Relaxed structures: P63/mmc Ti(10-10) on P63mc GaN(10-10)

6 cells of Ti(10-10) on 5 of GaN(10-10), with [1-210] along [1-21-3]; the film is strained by +4.9% and −3.6% in the plane and −1.2% along its normal. The learned potential PET-MAD placed the film on the substrate, for up to three pairs of terminations. DFT then relaxed up to 6 Å on each side of the interface, with the rest of the substrate held and the rest of the film rigid, and the same atoms of each slab alone.

The interface (Ga70N70Ti60), relaxed in r2SCAN+rVV10:
200
Lattice="3.1824 5.1828 0 -12.7295 5.1828 0 0 0 43.2" pbc="T T F"
N -6.364 3.224 6.712
N -3.182 3.224 6.712
N 0 3.224 6.712
N -9.547 8.407 6.712
N -6.364 8.407 6.712
Ga -9.548 5.015 6.976
Ga -6.366 5.015 6.976
Ga -3.184 5.015 6.976
Ga -0.001 5.015 6.976
Ga -9.548 10.198 6.976
Ga -4.772 2.605 7.516
Ga -1.59 2.605 7.516
Ga 1.593 2.605 7.516
Ga -7.954 7.788 7.516
Ga -4.772 7.788 7.516
N -1.592 0.658 7.59
N -11.139 5.841 7.59
N -7.957 5.841 7.59
N -4.774 5.841 7.59
N -1.592 5.841 7.59
N -4.773 3.223 9.437
N -1.59 3.223 9.437
N 1.592 3.223 9.437
N -7.955 8.406 9.437
N -4.773 8.406 9.437
Ga -11.139 5.163 9.491
Ga -7.957 5.163 9.491
Ga -4.775 5.163 9.491
Ga -1.592 5.163 9.491
Ga 1.59 5.163 9.491
Ga -6.364 2.606 10.344
Ga -3.181 2.606 10.344
Ga 0.001 2.605 10.344
Ga -9.546 7.788 10.344
Ga -6.364 7.788 10.344
N -0.002 0.646 10.354
N -9.549 5.829 10.354
N -6.367 5.829 10.354
N -3.184 5.829 10.354
N -0.002 5.829 10.354
Ga 0 0 12.193
N -6.365 3.23 12.193
N -3.182 3.23 12.193
N 0 3.23 12.193
Ga -9.547 5.183 12.193
Ga -6.365 5.183 12.193
Ga -3.182 5.182 12.193
Ga 0 5.183 12.193
N -9.547 8.413 12.193
N -6.365 8.413 12.193
Ga -4.774 2.591 13.112
Ga -1.591 2.591 13.112
Ga 1.591 2.591 13.112
N -11.138 5.822 13.112
N -7.956 5.822 13.112
N -4.774 5.822 13.112
N -1.591 5.822 13.112
N 1.591 5.822 13.112
Ga -7.956 7.774 13.112
Ga -4.774 7.774 13.112
N -4.774 3.23 14.949
N -1.591 3.23 14.949
N 1.591 3.23 14.949
Ga -11.138 5.183 14.949
Ga -7.956 5.183 14.949
Ga -4.774 5.183 14.949
Ga -1.591 5.183 14.949
Ga 1.591 5.183 14.949
N -7.956 8.413 14.949
N -4.774 8.413 14.949
N 0 0.639 15.868
Ga -6.365 2.591 15.868
Ga -3.182 2.591 15.868
Ga 0 2.591 15.868
N -9.547 5.822 15.868
N -6.365 5.822 15.868
N -3.182 5.821 15.868
N 0 5.821 15.868
Ga -9.547 7.774 15.868
Ga -6.365 7.774 15.868
Ga 0 0 17.705
N -6.365 3.23 17.705
N -3.182 3.23 17.705
N 0 3.23 17.705
Ga -9.547 5.183 17.705
Ga -6.365 5.183 17.705
Ga -3.182 5.182 17.705
Ga 0 5.183 17.705
N -9.547 8.413 17.705
N -6.365 8.413 17.705
Ga -4.774 2.591 18.624
Ga -1.591 2.591 18.624
Ga 1.591 2.591 18.624
N -11.138 5.822 18.624
N -7.956 5.822 18.624
N -4.774 5.822 18.624
N -1.591 5.822 18.624
N 1.591 5.822 18.624
Ga -7.956 7.774 18.624
Ga -4.774 7.774 18.624
N -7.934 8.418 20.444
N -4.781 8.42 20.45
N -4.791 3.223 20.453
N -1.575 3.231 20.456
N 1.581 3.242 20.455
Ga -11.138 5.186 20.451
Ga -7.935 5.185 20.469
Ga -4.776 5.173 20.459
Ga -1.607 5.177 20.459
Ga 1.592 5.189 20.462
Ga -3.179 2.574 21.324
N -9.542 5.835 21.338
Ga -9.536 7.779 21.318
N 0.004 0.668 21.367
Ga 0.008 2.611 21.42
N -6.329 5.819 21.419
N -3.202 5.82 21.407
N -0.018 5.812 21.364
Ga -6.355 7.772 21.394
Ga -3.212 7.772 21.376
N -3.184 3.222 23.109
N -9.509 8.468 23.095
Ga 0.01 0.028 23.199
N -6.425 3.223 23.19
Ga -3.199 5.136 23.222
Ga -9.55 5.2 23.161
Ga -0.039 5.206 23.208
N -6.364 8.444 23.212
N 0.022 3.269 23.302
Ga -6.31 5.169 23.273
N -7.942 5.867 24.023
N -1.618 0.674 24.063
Ga -4.782 2.625 24.086
N -11.117 5.856 24.093
Ga -1.684 2.705 24.219
N -1.623 5.832 24.189
Ga -10.972 7.852 24.151
Ga -8.003 7.87 24.168
Ga -4.796 8.13 24.374
N -4.744 5.486 24.503
Ti -8.335 5.819 25.933
Ti -3.178 5.988 25.873
Ti -1.216 0.727 25.952
Ti 0.235 3.508 26.058
Ti -11.182 5.933 26.057
Ti -0.729 6.236 26.204
Ti -4.803 3.797 26.339
Ti -5.732 6.248 26.252
Ti -6.827 8.755 26.373
Ti -9.65 8.455 26.697
Ti -2.254 3.273 26.861
Ti -7.397 3.399 26.942
Ti 1.161 4.913 28.331
Ti -0.238 2.139 28.398
Ti -9.39 5.076 28.443
Ti -4.026 5.128 28.413
Ti -7.681 7.299 28.468
Ti -2.328 7.371 28.475
Ti -8.852 9.883 28.998
Ti -6.639 4.793 29.119
Ti -1.378 4.771 29.076
Ti -2.94 2.341 29.211
Ti -10.398 7.535 29.179
Ti -5.081 7.595 29.222
Ti -1.087 0.981 30.917
Ti -4.8 3.572 30.917
Ti 0.504 3.572 30.917
Ti -8.513 6.163 30.917
Ti -3.209 6.163 30.917
Ti -6.922 8.755 30.917
Ti -7.451 3.575 31.669
Ti -2.147 3.575 31.669
Ti -11.164 6.166 31.669
Ti -5.86 6.166 31.669
Ti -0.556 6.166 31.669
Ti -9.573 8.757 31.669
Ti -0.297 2.272 33.417
Ti -9.314 4.864 33.417
Ti -4.01 4.864 33.417
Ti 1.294 4.863 33.417
Ti -7.723 7.455 33.417
Ti -2.419 7.455 33.417
Ti -2.946 2.277 34.142
Ti -6.658 4.868 34.142
Ti -1.355 4.868 34.142
Ti -10.371 7.46 34.142
Ti -5.067 7.46 34.142
Ti -8.78 10.051 34.142
Ti -1.096 0.965 35.791
Ti -4.809 3.556 35.791
Ti 0.495 3.556 35.791
Ti -8.522 6.147 35.791
Ti -3.218 6.147 35.791
Ti -6.931 8.739 35.791
Ti -7.461 3.564 36.532
Ti -2.157 3.564 36.532
Ti -11.174 6.155 36.532
Ti -5.87 6.155 36.532
Ti -0.566 6.155 36.532
Ti -9.583 8.747 36.532

The strained slab of P63/mmc Ti(10-10) alone (Ti60), relaxed in r2SCAN+rVV10:
60
Lattice="3.1824 5.1828 0 -12.7295 5.1828 0 0 0 24" pbc="T T F"
Ti -1.166 0.947 6.7
Ti -4.765 3.939 6.697
Ti 0.538 3.939 6.697
Ti -8.591 6.13 6.7
Ti -3.287 6.13 6.701
Ti -6.887 9.121 6.697
Ti -7.438 3.7 7.424
Ti -2.134 3.7 7.425
Ti -11.222 6.37 7.425
Ti -5.917 6.371 7.425
Ti -0.613 6.371 7.425
Ti -9.56 8.881 7.424
Ti -5.619 2.442 9.143
Ti -0.315 2.441 9.144
Ti -7.741 7.624 9.143
Ti -9.333 5.03 9.15
Ti -4.029 5.029 9.15
Ti 1.275 5.03 9.15
Ti -11.985 5.033 9.846
Ti -6.681 5.034 9.846
Ti -1.377 5.034 9.846
Ti -2.966 2.441 9.864
Ti -10.392 7.623 9.864
Ti -5.088 7.623 9.864
Ti -1.111 1.144 11.623
Ti -4.824 3.735 11.623
Ti 0.48 3.735 11.623
Ti -8.537 6.327 11.623
Ti -3.233 6.327 11.623
Ti -6.945 8.918 11.623
Ti -7.475 3.738 12.376
Ti -2.171 3.738 12.376
Ti -11.188 6.329 12.376
Ti -5.884 6.329 12.376
Ti -0.58 6.329 12.376
Ti -9.596 8.921 12.376
Ti -5.625 2.436 14.123
Ti -0.321 2.436 14.123
Ti -9.338 5.027 14.123
Ti -4.034 5.027 14.123
Ti 1.27 5.027 14.123
Ti -7.746 7.618 14.123
Ti -2.97 2.44 14.848
Ti -11.986 5.032 14.848
Ti -6.682 5.032 14.848
Ti -1.378 5.032 14.848
Ti -10.395 7.623 14.848
Ti -5.091 7.623 14.848
Ti -1.12 1.128 16.497
Ti -4.833 3.719 16.497
Ti 0.471 3.719 16.497
Ti -8.546 6.311 16.497
Ti -3.242 6.311 16.497
Ti -6.954 8.902 16.497
Ti -7.485 3.727 17.238
Ti -2.181 3.727 17.238
Ti -11.198 6.319 17.238
Ti -5.894 6.319 17.238
Ti -0.59 6.319 17.238
Ti -9.607 8.91 17.238
